Relaxed structures: Fm-3m NbC(100) on Fm-3m KCl(100)

2 cells of NbC(100) on 1 of KCl(100), with [010] along [011]; the film is strained by −1.4% and −1.4% in the plane and +0.5% along its normal. The learned potential PET-MAD placed the film on the substrate, for up to three pairs of terminations. DFT then relaxed up to 6 Å on each side of the interface, with the rest of the substrate held and the rest of the film rigid, and the same atoms of each slab alone.

The interface (12 C, 6 Cl, 6 K and 12 Nb atoms), relaxed in r2SCAN+rVV10:
36
Lattice="4.4126 0 0 0 4.4126 0 0 0 43.2" pbc="T T F"
Cl 4.41 0.002 6.603
K 2.205 2.208 6.629
K 0.007 0.005 9.721
Cl 2.209 2.209 9.721
Cl 0 0 12.845
K 2.206 2.206 12.845
K 0 0 15.965
Cl 2.206 2.206 15.965
K 2.187 2.202 19.092
Cl 4.392 4.409 19.072
K 4.38 4.403 22.136
Cl 2.168 2.205 22.242
C 2.144 0.022 25.203
C 4.351 2.228 25.203
Nb 2.145 2.228 25.341
Nb 4.35 0.023 25.437
Nb 2.144 0.022 27.537
C 4.35 0.022 27.498
C 2.144 2.228 27.474
Nb 4.351 2.229 27.537
Nb 4.35 0.022 29.723
Nb 2.144 2.229 29.718
C 2.144 0.021 29.782
C 4.35 2.229 29.782
Nb 2.144 0.022 32.029
C 4.35 0.022 32.029
C 2.144 2.229 32.029
Nb 4.35 2.229 32.029
Nb 4.348 0.023 34.23
Nb 2.141 2.229 34.23
C 2.142 0.023 34.285
C 4.348 2.229 34.285
Nb 2.143 0.025 36.364
Nb 4.349 2.231 36.364
C 4.35 0.023 36.592
C 2.144 2.229 36.592

The strained slab of Fm-3m NbC(100) alone (12 C and 12 Nb atoms), relaxed in r2SCAN+rVV10:
24
Lattice="4.4126 0 0 0 4.4126 0 0 0 25.6" pbc="T T F"
C 2.143 0.024 7.109
C 4.349 2.23 7.109
Nb 4.349 0.024 7.302
Nb 2.143 2.231 7.302
C 4.349 0.024 9.388
C 2.143 2.23 9.388
Nb 2.143 0.024 9.451
Nb 4.349 2.23 9.451
Nb 4.349 0.024 11.628
Nb 2.143 2.23 11.628
C 2.143 0.024 11.69
C 4.349 2.23 11.69
Nb 2.143 0.024 13.936
C 4.349 0.024 13.936
C 2.143 2.23 13.936
Nb 4.349 2.23 13.936
Nb 4.347 0.024 16.137
Nb 2.141 2.23 16.137
C 2.141 0.024 16.193
C 4.347 2.23 16.193
Nb 2.142 0.026 18.271
Nb 4.349 2.232 18.271
C 4.35 0.024 18.5
C 2.143 2.231 18.5
